Relaxed structures from a DFT study of an adatom of W on free-standing monolayer 2H-MoSe2

They can include metastable forms and reference structures, such as a clean host or a free molecule. Learned potentials proposed many of the starting structures, and made any amorphous part.

A slab (Mo36Se72W), relaxed in r2SCAN+rVV10:
109
Lattice="19.822 0 0 -9.911 17.1663 0 0 0 19" pbc="T T F"
Se 16.501 2.004 6.748
Se 3.212 13.318 6.748
Se 0.018 1.901 6.84
Se -1.651 4.8 6.831
Se -0.007 7.634 6.846
Se 1.625 10.473 6.831
Se 4.97 10.478 6.841
Se 6.652 13.317 6.797
Se 5.001 16.187 6.772
Se 8.312 16.19 6.796
Se 13.233 1.845 6.883
Se 3.326 1.901 6.878
Se 6.631 1.9 6.896
Se 9.935 1.893 6.894
Se 11.57 4.743 6.892
Se 1.664 4.766 6.854
Se 4.977 4.756 6.879
Se 8.278 4.751 6.897
Se 14.847 4.789 6.853
Se -3.322 7.647 6.857
Se 3.312 7.62 6.854
Se 6.624 7.613 6.879
Se 9.913 7.616 6.897
Se 13.199 7.636 6.884
Se -4.976 10.502 6.883
Se -1.676 10.497 6.857
Se 8.251 10.479 6.887
Se 11.549 10.493 6.895
Se -6.616 13.362 6.895
Se -3.317 13.362 6.883
Se -0.027 13.358 6.853
Se 9.911 13.351 6.889
Se -8.253 16.225 6.886
Se -4.943 16.217 6.896
Se -1.626 16.219 6.891
Se 1.716 16.228 6.883
Mo 16.582 0.063 8.363
Mo 4.932 14.219 8.365
Mo 3.308 0.005 8.547
Mo 19.792 0.009 8.509
Mo 11.594 2.825 8.543
Mo -1.652 2.876 8.46
Mo 1.657 2.86 8.514
Mo 4.969 2.856 8.543
Mo 14.872 2.865 8.49
Mo -3.307 5.732 8.502
Mo 0.001 5.726 8.501
Mo 3.311 5.718 8.518
Mo 6.618 5.713 8.544
Mo 13.215 5.723 8.535
Mo -1.659 8.587 8.51
Mo 1.649 8.58 8.501
Mo 4.959 8.578 8.514
Mo 8.256 8.577 8.548
Mo 14.857 8.59 8.533
Mo -3.314 11.449 8.532
Mo -0.01 11.442 8.502
Mo 3.291 11.436 8.46
Mo 9.893 11.45 8.548
Mo 6.584 11.466 8.51
Mo 13.2 11.453 8.55
Mo -1.652 14.304 8.535
Mo 1.651 14.298 8.49
Mo 8.237 14.318 8.518
Mo 11.549 14.318 8.547
Mo 3.452 17.081 8.537
Mo 0.046 17.157 8.543
Mo 8.283 2.847 8.556
Mo 9.924 5.706 8.554
Mo 11.556 8.585 8.552
Mo -4.961 14.31 8.551
Mo -3.284 17.163 8.553
Se -0.022 1.929 10.149
Se 16.519 1.904 10.106
Se -1.655 4.762 10.146
Se 1.656 10.496 10.146
Se 4.926 10.499 10.15
Se 3.307 13.352 10.106
Se 13.29 1.833 10.177
Se 3.3 1.917 10.193
Se 6.622 1.903 10.209
Se 9.95 1.884 10.21
Se 11.589 4.739 10.201
Se 1.647 4.772 10.166
Se 4.955 4.769 10.192
Se 8.27 4.758 10.21
Se 14.878 4.76 10.166
Se -3.301 7.628 10.173
Se -0.001 7.63 10.16
Se 3.298 7.631 10.166
Se 6.597 7.628 10.194
Se 9.91 7.621 10.208
Se 13.217 7.628 10.198
Se -4.96 10.493 10.195
Se -1.65 10.489 10.173
Se 8.224 10.502 10.189
Se 11.547 10.496 10.207
Se 0.013 13.346 10.166
Se -6.62 13.362 10.207
Se -3.301 13.351 10.198
Se 6.572 13.425 10.23
Se 9.887 13.365 10.191
Se -8.286 16.237 10.188
Se -4.948 16.217 10.207
Se -1.614 16.204 10.201
Se 1.754 16.185 10.176
Se 8.18 16.206 10.229
W 5.605 15.839 10.26
Se 4.651 16.384 12.252

A slab (Mo36Se72W), relaxed in HSE06:
109
Lattice="19.6876 0 0 -9.8438 17.05 0 0 0 19" pbc="T T F"
Se 16.39 1.989 6.744
Se 3.192 13.227 6.744
Se 0.017 1.888 6.833
Se 1.653 4.734 6.843
Se -1.64 4.768 6.82
Se 14.747 4.756 6.842
Se -3.299 7.595 6.844
Se -0.008 7.582 6.834
Se 3.289 7.568 6.842
Se -1.665 10.426 6.844
Se 1.613 10.402 6.82
Se 4.936 10.408 6.833
Se 6.605 13.227 6.792
Se -0.026 13.267 6.842
Se 4.968 16.076 6.776
Se 8.254 16.082 6.792
Se 13.146 1.828 6.877
Se 3.303 1.888 6.866
Se 6.587 1.887 6.883
Se 9.87 1.88 6.882
Se 4.943 4.724 6.865
Se 8.222 4.719 6.883
Se 11.493 4.709 6.88
Se 6.579 7.562 6.866
Se 9.846 7.565 6.884
Se 13.109 7.584 6.87
Se -4.944 10.432 6.869
Se 8.193 10.41 6.878
Se 11.469 10.424 6.883
Se -6.574 13.273 6.883
Se -3.295 13.272 6.87
Se 9.838 13.264 6.882
Se -8.2 16.116 6.878
Se -4.91 16.108 6.884
Se -1.613 16.109 6.88
Se 1.708 16.118 6.878
Mo 16.472 0.064 8.359
Mo -1.638 2.86 8.446
Mo 3.267 11.355 8.446
Mo 4.899 14.12 8.359
Mo 3.286 0.006 8.528
Mo 19.658 0.012 8.496
Mo 1.647 2.841 8.496
Mo 4.935 2.837 8.523
Mo 8.227 2.828 8.536
Mo 11.515 2.805 8.527
Mo 14.771 2.848 8.476
Mo -3.284 5.694 8.484
Mo 0.002 5.689 8.482
Mo 3.289 5.679 8.498
Mo 6.573 5.674 8.523
Mo 9.856 5.667 8.533
Mo 13.126 5.685 8.516
Mo -1.648 8.529 8.491
Mo 1.637 8.521 8.482
Mo 4.925 8.519 8.496
Mo 8.2 8.518 8.528
Mo 11.477 8.528 8.53
Mo 14.756 8.532 8.512
Mo -3.292 11.371 8.512
Mo -0.011 11.364 8.484
Mo 6.537 11.386 8.497
Mo 9.824 11.373 8.531
Mo 13.109 11.376 8.529
Mo -4.928 14.214 8.531
Mo -1.642 14.207 8.516
Mo 1.638 14.2 8.476
Mo 8.178 14.223 8.507
Mo 11.469 14.222 8.531
Mo -3.261 17.047 8.533
Mo 0.047 17.041 8.527
Mo 3.428 16.966 8.528
Se -0.02 1.921 10.128
Se 16.409 1.899 10.087
Se -1.643 4.734 10.122
Se 1.637 4.741 10.14
Se 14.777 4.731 10.142
Se -3.28 7.578 10.146
Se -0.002 7.579 10.135
Se 3.275 7.578 10.14
Se -1.64 10.418 10.146
Se 1.642 10.422 10.122
Se 4.889 10.423 10.128
Se 0.01 13.254 10.142
Se 3.279 13.256 10.087
Se 13.2 1.824 10.156
Se 3.279 1.905 10.167
Se 6.577 1.89 10.181
Se 9.881 1.873 10.186
Se 4.922 4.736 10.165
Se 8.214 4.726 10.181
Se 11.51 4.708 10.174
Se 6.552 7.574 10.167
Se 9.843 7.568 10.18
Se 13.127 7.577 10.17
Se -4.927 10.422 10.167
Se 8.169 10.428 10.165
Se 11.469 10.425 10.18
Se -6.575 13.272 10.18
Se -3.28 13.26 10.17
Se 6.529 13.327 10.211
Se 9.82 13.275 10.168
Se -8.228 16.128 10.165
Se -4.914 16.108 10.18
Se -1.604 16.094 10.174
Se 1.74 16.073 10.156
Se 8.129 16.099 10.211
W 5.558 15.736 10.257
Se 4.63 16.267 12.256

A slab (Mo36Se72W, charge +2), relaxed in HSE06:
109
Lattice="19.6876 0 0 -9.8438 17.05 0 0 0 19" pbc="T T F"
Se 0 2.035 7.485
Se -1.623 16.089 7.535
Se 1.623 16.089 7.535
Se 3.308 1.86 7.64
Se 6.574 1.93 7.57
Se 9.844 1.93 7.557
Se 13.114 1.93 7.57
Se 16.38 1.86 7.64
Se -1.657 4.71 7.649
Se 1.658 4.71 7.65
Se 4.931 4.751 7.63
Se 8.21 4.788 7.606
Se 11.478 4.788 7.606
Se 14.757 4.751 7.63
Se 0 7.539 7.639
Se -3.294 7.564 7.645
Se 3.294 7.564 7.645
Se -1.648 10.384 7.618
Se 1.649 10.384 7.618
Se -3.286 13.232 7.6
Se 0 13.225 7.572
Se 3.286 13.232 7.6
Se -8.057 16.025 7.599
Se 8.058 16.025 7.599
Se -4.89 16.096 7.627
Se 4.89 16.096 7.626
Se 6.585 7.616 7.658
Se 9.844 7.637 7.668
Se 13.103 7.616 7.658
Se -4.949 10.42 7.661
Se 4.949 10.42 7.661
Se 8.251 10.483 7.725
Se 11.438 10.483 7.725
Se -6.581 13.269 7.701
Se 6.581 13.269 7.701
Se 9.844 13.353 7.849
Mo 9.844 17.032 8.906
Mo 6.635 0.02 9.206
Mo 9.844 0.006 9.187
Mo 13.053 0.02 9.206
Mo 8.214 2.867 9.226
Mo 11.474 2.867 9.226
Mo -1.627 14.204 9.217
Mo 1.628 14.204 9.217
Mo 1.669 2.778 9.275
Mo 4.949 2.84 9.266
Mo 14.74 2.84 9.266
Mo 18.019 2.778 9.275
Mo 0 5.641 9.293
Mo 3.291 5.668 9.296
Mo 6.576 5.698 9.282
Mo 9.844 5.711 9.279
Mo 13.113 5.698 9.282
Mo 16.398 5.668 9.296
Mo -1.64 8.5 9.285
Mo 1.641 8.5 9.285
Mo 4.925 8.521 9.307
Mo 14.764 8.521 9.307
Mo 8.21 8.556 9.341
Mo 11.479 8.556 9.341
Mo 0 11.346 9.251
Mo -6.564 11.377 9.347
Mo -3.269 11.356 9.277
Mo 3.27 11.356 9.277
Mo 6.565 11.377 9.347
Mo -4.877 14.198 9.29
Mo 4.878 14.198 9.29
Mo -6.496 17.024 9.331
Mo 6.496 17.025 9.331
Mo 9.844 11.428 9.425
Mo -8.095 14.284 9.456
Mo 8.096 14.284 9.455
Se 0 1.649 10.859
Se 3.327 1.903 10.937
Se 6.613 1.899 10.888
Se 9.844 1.893 10.86
Se 13.075 1.899 10.887
Se 16.361 1.904 10.937
Se -1.645 4.681 10.931
Se 1.646 4.681 10.931
Se 4.946 4.728 10.933
Se 8.215 4.732 10.916
Se 11.474 4.732 10.916
Se 14.742 4.728 10.932
Se 0 7.547 10.938
Se -3.274 7.56 10.948
Se 3.275 7.56 10.949
Se -1.624 10.407 10.922
Se 1.625 10.407 10.922
Se -3.216 13.256 10.915
Se 0 13.26 10.877
Se 3.217 13.256 10.915
Se -4.729 16.12 10.894
Se -1.592 16.107 10.859
Se 1.592 16.107 10.859
Se 4.73 16.12 10.894
Se 6.559 7.571 10.961
Se 9.844 7.572 10.974
Se 13.13 7.571 10.961
Se -4.886 10.41 10.959
Se 4.886 10.41 10.959
Se 8.187 10.429 11.025
Se 11.501 10.429 11.025
Se -6.449 13.229 11.014
Se 6.45 13.23 11.014
W 9.845 16.066 11.031
Se 9.844 13.406 11.157
Se -7.526 15.994 11.515
Se 7.528 15.994 11.514

A slab (Mo36Se72W, charge +1, net moment 1 μB), relaxed in HSE06:
109
Lattice="19.6876 0 0 -9.8438 17.05 0 0 0 19" pbc="T T F"
Se -0.015 1.955 6.815
Se 6.503 13.244 6.815
Se 8.227 16.089 6.836
Se 16.415 1.837 6.905
Se 3.292 1.889 6.872
Se 6.574 1.893 6.888
Se 9.857 1.892 6.895
Se 13.139 1.886 6.895
Se -1.656 4.746 6.876
Se 4.928 4.736 6.874
Se 8.214 4.73 6.885
Se 11.493 4.726 6.895
Se 14.768 4.718 6.894
Se 1.641 4.754 6.864
Se -3.296 7.582 6.89
Se -0.013 7.589 6.874
Se 3.276 7.581 6.869
Se 6.566 7.572 6.874
Se 9.851 7.568 6.888
Se 13.122 7.57 6.898
Se -4.94 10.425 6.902
Se -1.659 10.43 6.889
Se 1.625 10.426 6.874
Se 4.906 10.41 6.864
Se 8.213 10.413 6.872
Se 11.467 10.416 6.904
Se 9.875 13.242 6.859
Se -6.573 13.267 6.909
Se -3.295 13.274 6.902
Se -0.011 13.271 6.89
Se 3.265 13.269 6.876
Se -8.171 16.085 6.859
Se -4.927 16.12 6.904
Se -1.636 16.109 6.897
Se 1.657 16.11 6.894
Se 4.976 16.124 6.905
Mo 0.034 0.032 8.444
Mo 8.193 14.163 8.444
Mo 3.259 0.02 8.54
Mo 6.566 0.008 8.549
Mo 9.855 0.001 8.547
Mo 13.151 -0.001 8.546
Mo -1.634 2.84 8.519
Mo 1.64 2.846 8.5
Mo 4.925 2.844 8.53
Mo 8.21 2.841 8.542
Mo 11.497 2.835 8.548
Mo 14.78 2.819 8.546
Mo -0.005 5.69 8.519
Mo 3.281 5.687 8.52
Mo 6.567 5.681 8.528
Mo 9.848 5.677 8.542
Mo 13.13 5.673 8.547
Mo 16.402 5.682 8.538
Mo -1.65 8.53 8.535
Mo 1.634 8.529 8.522
Mo 4.919 8.523 8.52
Mo 8.203 8.521 8.53
Mo 11.479 8.518 8.549
Mo 14.755 8.526 8.548
Mo -3.296 11.375 8.548
Mo -0.009 11.372 8.535
Mo 3.273 11.367 8.519
Mo 6.558 11.364 8.5
Mo 9.815 11.376 8.54
Mo -1.647 14.217 8.548
Mo 1.639 14.212 8.538
Mo 4.927 14.203 8.519
Mo 13.106 11.375 8.556
Mo -4.939 14.221 8.556
Mo 11.476 14.213 8.559
Mo 6.662 16.993 8.565
Se -0.007 1.897 10.148
Se 6.557 13.265 10.148
Se 3.273 1.925 10.176
Se 6.564 1.906 10.192
Se 9.852 1.894 10.197
Se 13.142 1.885 10.203
Se 16.448 1.86 10.184
Se -1.638 4.736 10.175
Se 1.637 4.735 10.164
Se 4.92 4.743 10.175
Se 8.202 4.737 10.189
Se 11.488 4.729 10.197
Se 14.777 4.72 10.194
Se -3.283 7.578 10.19
Se -0.002 7.58 10.176
Se 3.277 7.58 10.171
Se 6.556 7.576 10.175
Se 9.835 7.571 10.192
Se 13.123 7.568 10.199
Se -4.933 10.42 10.2
Se -1.646 10.423 10.189
Se 1.638 10.42 10.176
Se 4.92 10.423 10.164
Se 8.172 10.412 10.176
Se 11.461 10.415 10.193
Se -6.564 13.262 10.21
Se -3.288 13.27 10.2
Se -0.001 13.263 10.19
Se 3.283 13.258 10.175
Se -4.93 16.126 10.193
Se -1.633 16.109 10.199
Se 1.66 16.101 10.194
Se 4.972 16.084 10.184
Se 9.851 13.283 10.277
Se -8.218 16.085 10.277
W 8.949 15.672 10.391
Se 7.765 16.355 12.185

A slab (Mo36Se72W), relaxed in HSE06:
109
Lattice="19.6876 0 0 -9.8438 17.05 0 0 0 19" pbc="T T F"
Se 0 2.12 7.485
Se 9.844 1.931 7.641
Se -1.619 16.084 7.622
Se 1.619 16.084 7.622
Se 3.325 1.858 7.707
Se 6.58 1.928 7.654
Se 13.109 1.928 7.655
Se 16.363 1.857 7.708
Se -1.666 4.731 7.708
Se 1.667 4.731 7.708
Se 4.939 4.764 7.703
Se 8.214 4.797 7.692
Se 11.474 4.797 7.692
Se 14.749 4.764 7.703
Se 0 7.546 7.708
Se -3.294 7.571 7.721
Se 3.295 7.571 7.721
Se -1.645 10.381 7.7
Se 1.645 10.381 7.7
Se -3.272 13.222 7.692
Se 0 13.217 7.654
Se 3.272 13.223 7.692
Se -8.029 16.005 7.733
Se 8.03 16.005 7.734
Se -4.87 16.076 7.72
Se 4.871 16.076 7.72
Se 6.591 7.632 7.75
Se 13.097 7.631 7.751
Se 9.844 7.657 7.768
Se -4.941 10.416 7.758
Se 4.942 10.416 7.757
Se 8.254 10.514 7.845
Se 11.434 10.514 7.845
Se -6.559 13.252 7.817
Se 6.559 13.252 7.817
Se 9.844 13.447 8.053
Mo 0.001 0.076 8.902
Mo 6.645 0.015 9.292
Mo 9.844 0.005 9.271
Mo 13.043 0.015 9.292
Mo 1.665 2.795 9.314
Mo 18.023 2.795 9.314
Mo 4.951 2.856 9.334
Mo 8.216 2.872 9.307
Mo 11.472 2.872 9.308
Mo 14.737 2.856 9.334
Mo 0 11.339 9.334
Mo -1.614 14.194 9.303
Mo 1.615 14.194 9.303
Mo 0 5.65 9.352
Mo 3.294 5.676 9.365
Mo 6.577 5.707 9.364
Mo 9.844 5.72 9.367
Mo 13.111 5.707 9.364
Mo 16.394 5.676 9.365
Mo -4.913 8.515 9.394
Mo -1.636 8.496 9.362
Mo 1.637 8.496 9.362
Mo 4.914 8.515 9.393
Mo 8.208 8.569 9.439
Mo 11.48 8.569 9.44
Mo -3.253 11.346 9.367
Mo 3.253 11.346 9.367
Mo -4.838 14.172 9.396
Mo 4.839 14.172 9.396
Mo -6.444 17.044 9.417
Mo 6.445 17.044 9.418
Mo -6.533 11.361 9.458
Mo 6.534 11.361 9.458
Mo 9.844 11.452 9.547
Mo -7.967 14.255 9.637
Mo 7.967 14.254 9.637
Se 0 1.638 10.884
Se 9.844 1.896 10.939
W 9.844 16.047 10.945
Se -1.586 16.105 10.942
Se 1.586 16.105 10.942
Se 3.324 1.921 10.999
Se 6.607 1.906 10.96
Se 13.081 1.906 10.96
Se 16.365 1.921 10.999
Se -1.641 4.675 10.985
Se 1.642 4.675 10.984
Se 4.942 4.734 11.005
Se 8.213 4.736 10.996
Se 11.475 4.736 10.997
Se 14.746 4.734 11.005
Se 0 7.536 11.01
Se -3.264 7.551 11.028
Se 3.264 7.551 11.028
Se 6.554 7.574 11.047
Se 13.134 7.574 11.048
Se -1.614 10.392 11.007
Se 1.614 10.392 11.007
Se -3.181 13.242 11.012
Se 0 13.25 10.964
Se 3.181 13.242 11.012
Se -4.71 16.118 10.989
Se 4.711 16.118 10.99
Se 9.844 7.58 11.065
Se -4.858 10.387 11.056
Se 4.858 10.386 11.055
Se 8.181 10.439 11.132
Se 11.507 10.439 11.132
Se -6.353 13.176 11.16
Se 6.353 13.176 11.16
Se 9.844 13.436 11.252
Se -7.518 15.958 11.514
Se 7.518 15.958 11.515

A slab (Mo36Se72W, charge -1, net moment 1 μB), relaxed in HSE06:
109
Lattice="19.6876 0 0 -9.8438 17.05 0 0 0 19" pbc="T T F"
Se 0 2.195 7.446
Se 3.319 1.849 7.746
Se 16.369 1.849 7.746
Se 6.575 1.921 7.702
Se 9.844 1.926 7.69
Se 13.113 1.921 7.702
Se -1.67 4.757 7.737
Se 1.67 4.757 7.737
Se 4.938 4.765 7.742
Se 8.213 4.792 7.739
Se 11.475 4.792 7.74
Se 14.75 4.765 7.743
Se 0 7.564 7.744
Se -1.644 10.387 7.746
Se 1.644 10.387 7.746
Se -3.27 13.221 7.743
Se 0 13.219 7.704
Se 3.27 13.221 7.743
Se -1.621 16.082 7.673
Se 1.621 16.082 7.673
Se -3.294 7.58 7.762
Se 3.294 7.58 7.762
Se 6.589 7.63 7.797
Se 13.099 7.63 7.797
Se 9.844 7.655 7.816
Se -4.937 10.415 7.807
Se 4.937 10.415 7.806
Se -8.056 15.996 7.807
Se 8.055 15.996 7.805
Se -4.879 16.067 7.768
Se 4.878 16.067 7.768
Se 8.247 10.51 7.895
Se 11.442 10.51 7.896
Se -6.546 13.24 7.855
Se 6.547 13.24 7.855
Se 9.844 13.437 8.098
Mo -0.001 0.189 8.932
Mo 6.638 0.008 9.34
Mo 9.844 0.003 9.32
Mo 13.05 0.008 9.341
Mo 1.647 2.818 9.328
Mo 18.041 2.818 9.328
Mo 4.942 2.857 9.372
Mo 8.213 2.867 9.354
Mo 11.474 2.867 9.354
Mo 14.746 2.857 9.372
Mo 0 5.669 9.382
Mo 3.295 5.686 9.402
Mo 6.573 5.704 9.407
Mo 9.844 5.715 9.413
Mo 13.115 5.704 9.408
Mo 16.394 5.685 9.403
Mo -4.909 8.515 9.439
Mo -1.634 8.502 9.405
Mo 1.635 8.502 9.404
Mo 4.909 8.515 9.439
Mo -3.249 11.344 9.417
Mo 0 11.341 9.382
Mo 3.249 11.344 9.417
Mo -4.837 14.164 9.448
Mo -1.612 14.193 9.354
Mo 1.613 14.193 9.354
Mo 4.838 14.164 9.447
Mo 8.205 8.564 9.486
Mo 11.483 8.564 9.486
Mo -6.52 11.356 9.511
Mo 6.521 11.356 9.51
Mo -6.45 17.034 9.46
Mo 6.451 17.034 9.46
Mo 9.844 11.441 9.594
Mo -7.944 14.207 9.686
Mo 7.944 14.208 9.685
Se 0 1.693 10.931
W 9.844 16.028 10.855
Se 3.3 1.924 11.023
Se 6.594 1.904 11.001
Se 9.844 1.895 10.986
Se 13.094 1.904 11.002
Se 16.388 1.924 11.023
Se -1.637 4.684 11.012
Se 1.638 4.684 11.012
Se 4.935 4.731 11.044
Se 8.21 4.732 11.04
Se 11.478 4.732 11.04
Se 14.753 4.731 11.044
Se 0 13.25 11.015
Se -4.726 16.113 11.037
Se -1.59 16.104 10.99
Se 1.59 16.104 10.99
Se 4.726 16.113 11.037
Se 0 7.54 11.051
Se -3.26 7.552 11.071
Se 3.261 7.552 11.071
Se 6.551 7.57 11.091
Se 9.844 7.576 11.109
Se 13.137 7.57 11.092
Se -4.851 10.38 11.106
Se -1.611 10.392 11.055
Se 1.612 10.392 11.055
Se 4.852 10.38 11.105
Se -3.178 13.24 11.062
Se 3.179 13.24 11.061
Se 8.177 10.433 11.179
Se 11.511 10.433 11.179
Se -6.336 13.165 11.229
Se 6.337 13.165 11.228
Se 9.844 13.404 11.272
Se -7.55 15.952 11.554
Se 7.55 15.952 11.554

A slab (Mo36Se72W, charge -1, net moment 5 μB), relaxed in HSE06:
109
Lattice="19.6876 0 0 -9.8438 17.05 0 0 0 19" pbc="T T F"
Se 3.285 1.896 7.116
Se 6.56 1.894 7.084
Se 9.846 1.893 7.07
Se 13.134 1.892 7.086
Se 16.417 1.89 7.128
Se -1.635 4.71 7.114
Se 1.638 4.713 7.11
Se 4.92 4.733 7.084
Se 8.204 4.736 7.068
Se 11.489 4.735 7.069
Se 14.773 4.729 7.088
Se -3.277 7.573 7.076
Se 0 7.565 7.084
Se 3.278 7.575 7.073
Se 6.563 7.58 7.069
Se 9.846 7.581 7.069
Se 13.128 7.579 7.071
Se -4.923 10.424 7.076
Se -1.642 10.418 7.072
Se 1.64 10.418 7.071
Se 4.921 10.422 7.073
Se 8.206 10.428 7.086
Se 11.482 10.429 7.087
Se -6.582 13.279 7.114
Se -3.292 13.267 7.084
Se -0.001 13.261 7.071
Se 3.289 13.266 7.083
Se 6.577 13.272 7.112
Se 9.845 13.273 7.127
Se -4.942 16.112 7.11
Se -1.644 16.101 7.073
Se 1.643 16.101 7.074
Se 4.939 16.11 7.112
Se 0.006 1.834 7.234
Se -8.251 16.137 7.232
Se 8.239 16.124 7.218
Mo 4.936 2.849 8.747
Mo 8.21 2.844 8.72
Mo 11.483 2.843 8.722
Mo -3.283 5.693 8.738
Mo 3.285 5.695 8.734
Mo 6.568 5.688 8.72
Mo 9.845 5.684 8.716
Mo 13.124 5.687 8.722
Mo -4.92 8.526 8.721
Mo -1.639 8.528 8.725
Mo 1.641 8.527 8.724
Mo 4.921 8.525 8.72
Mo 8.203 8.522 8.721
Mo 11.487 8.522 8.722
Mo -6.555 11.36 8.738
Mo -3.278 11.366 8.725
Mo -0.001 11.366 8.72
Mo 3.277 11.365 8.724
Mo 6.553 11.355 8.736
Mo 9.843 11.359 8.75
Mo -1.638 14.207 8.724
Mo 1.637 14.206 8.724
Mo -3.268 17.047 8.734
Mo 0 17.048 8.72
Mo 3.267 17.047 8.736
Mo 3.32 0.045 8.787
Mo 16.372 0.025 8.795
Mo 14.759 2.844 8.751
Mo 1.7 2.853 8.787
Mo 18.009 2.855 8.801
Mo 0.001 5.687 8.755
Mo -4.918 14.207 8.754
Mo 4.914 14.204 8.753
Mo 8.207 14.167 8.795
Mo 11.477 14.17 8.8
Mo 9.818 17.032 8.939
Se 3.333 1.924 10.446
Se 6.586 1.898 10.382
Se 9.845 1.894 10.37
Se 13.106 1.896 10.384
Se 16.366 1.915 10.446
Se 8.209 4.739 10.367
Se 11.482 4.739 10.368
Se -1.655 4.778 10.413
Se 1.66 4.773 10.408
Se 4.937 4.754 10.382
Se 14.755 4.75 10.384
Se -3.283 7.59 10.378
Se 0.002 7.594 10.384
Se 3.284 7.589 10.376
Se 6.563 7.579 10.369
Se 9.845 7.574 10.368
Se 13.126 7.578 10.371
Se -4.912 10.412 10.378
Se -1.637 10.421 10.373
Se 1.637 10.42 10.372
Se 4.91 10.409 10.377
Se 8.196 10.402 10.384
Se 11.491 10.403 10.384
Se -6.534 13.227 10.412
Se 6.531 13.222 10.409
Se 9.842 13.216 10.445
Se -3.267 13.254 10.384
Se -0.001 13.257 10.372
Se 3.264 13.251 10.383
Se -4.88 16.102 10.407
Se -1.629 16.099 10.377
Se 1.626 16.097 10.377
Se 4.872 16.095 10.409
Se 0 2.062 10.582
Se -8.061 16.02 10.576
Se 8.06 16.019 10.554
W 9.833 17.043 11.932

A slab (Mo36Se72W, charge -2), relaxed in HSE06:
109
Lattice="19.6876 0 0 -9.8438 17.05 0 0 0 19" pbc="T T F"
Se 0 2.293 7.403
Se -1.674 4.818 7.744
Se 1.674 4.818 7.743
Se -1.629 16.085 7.742
Se 1.629 16.085 7.742
Se 3.299 1.833 7.797
Se 16.389 1.833 7.797
Se 6.565 1.904 7.762
Se 9.844 1.914 7.753
Se 13.123 1.904 7.762
Se 4.934 4.757 7.78
Se 8.21 4.772 7.789
Se 11.478 4.772 7.789
Se 14.754 4.757 7.78
Se -3.295 7.601 7.791
Se 0 7.608 7.766
Se 3.295 7.601 7.791
Se 6.584 7.617 7.835
Se 13.104 7.617 7.835
Se -4.93 10.417 7.848
Se -1.643 10.411 7.787
Se 1.644 10.411 7.787
Se 4.931 10.417 7.848
Se -3.272 13.232 7.803
Se 0 13.235 7.762
Se 3.273 13.232 7.803
Se -4.9 16.063 7.834
Se 4.9 16.063 7.834
Se 9.844 7.635 7.859
Se 8.233 10.486 7.936
Se 11.456 10.486 7.936
Se -6.535 13.224 7.892
Se 6.535 13.224 7.892
Se -8.096 15.976 7.93
Se 8.096 15.976 7.93
Se 9.844 13.381 8.138
Mo 0 0.346 8.974
Mo -1.623 2.898 9.333
Mo 1.623 2.898 9.333
Mo 6.62 0 9.41
Mo 9.844 0.001 9.388
Mo 13.068 0 9.41
Mo 4.926 2.855 9.415
Mo 8.208 2.855 9.411
Mo 11.48 2.855 9.411
Mo 14.762 2.855 9.415
Mo -3.293 5.709 9.43
Mo 0 5.716 9.397
Mo 3.293 5.709 9.43
Mo 6.567 5.693 9.448
Mo 13.121 5.693 9.448
Mo -1.635 8.524 9.438
Mo 1.635 8.524 9.438
Mo 0 11.353 9.431
Mo -1.614 14.197 9.417
Mo 1.614 14.197 9.417
Mo 9.844 5.699 9.458
Mo -4.906 8.514 9.476
Mo 4.906 8.514 9.476
Mo 8.199 8.543 9.524
Mo 11.489 8.543 9.524
Mo -3.248 11.347 9.466
Mo 3.248 11.347 9.466
Mo -4.846 14.156 9.51
Mo 4.846 14.156 9.51
Mo -6.469 17.017 9.528
Mo 6.47 17.017 9.527
Mo -6.508 11.343 9.556
Mo 6.508 11.343 9.556
Mo 9.844 11.394 9.633
Mo -7.941 14.126 9.735
Mo 7.941 14.126 9.735
W 9.844 15.929 10.648
Se 0 1.836 10.951
Se 3.254 1.943 11.047
Se 9.844 1.894 11.047
Se 16.434 1.943 11.047
Se -1.63 4.732 11.038
Se 1.631 4.732 11.038
Se 6.572 1.905 11.056
Se 13.116 1.905 11.056
Se 4.919 4.732 11.079
Se 8.203 4.727 11.086
Se 11.485 4.727 11.086
Se 14.769 4.732 11.079
Se -3.256 7.563 11.105
Se 0 7.566 11.081
Se 3.256 7.563 11.105
Se 6.543 7.558 11.13
Se 9.844 7.563 11.147
Se 13.145 7.558 11.13
Se -1.61 10.399 11.1
Se 1.611 10.399 11.1
Se -3.181 13.237 11.119
Se 3.182 13.237 11.119
Se 0 13.252 11.075
Se -4.757 16.102 11.107
Se -1.599 16.104 11.056
Se 1.599 16.104 11.056
Se 4.757 16.102 11.107
Se -4.846 10.369 11.15
Se 4.846 10.369 11.15
Se 8.17 10.405 11.22
Se 11.519 10.405 11.22
Se -6.328 13.136 11.297
Se 6.329 13.136 11.297
Se 9.844 13.317 11.303
Se -7.625 15.936 11.597
Se 7.625 15.936 11.597
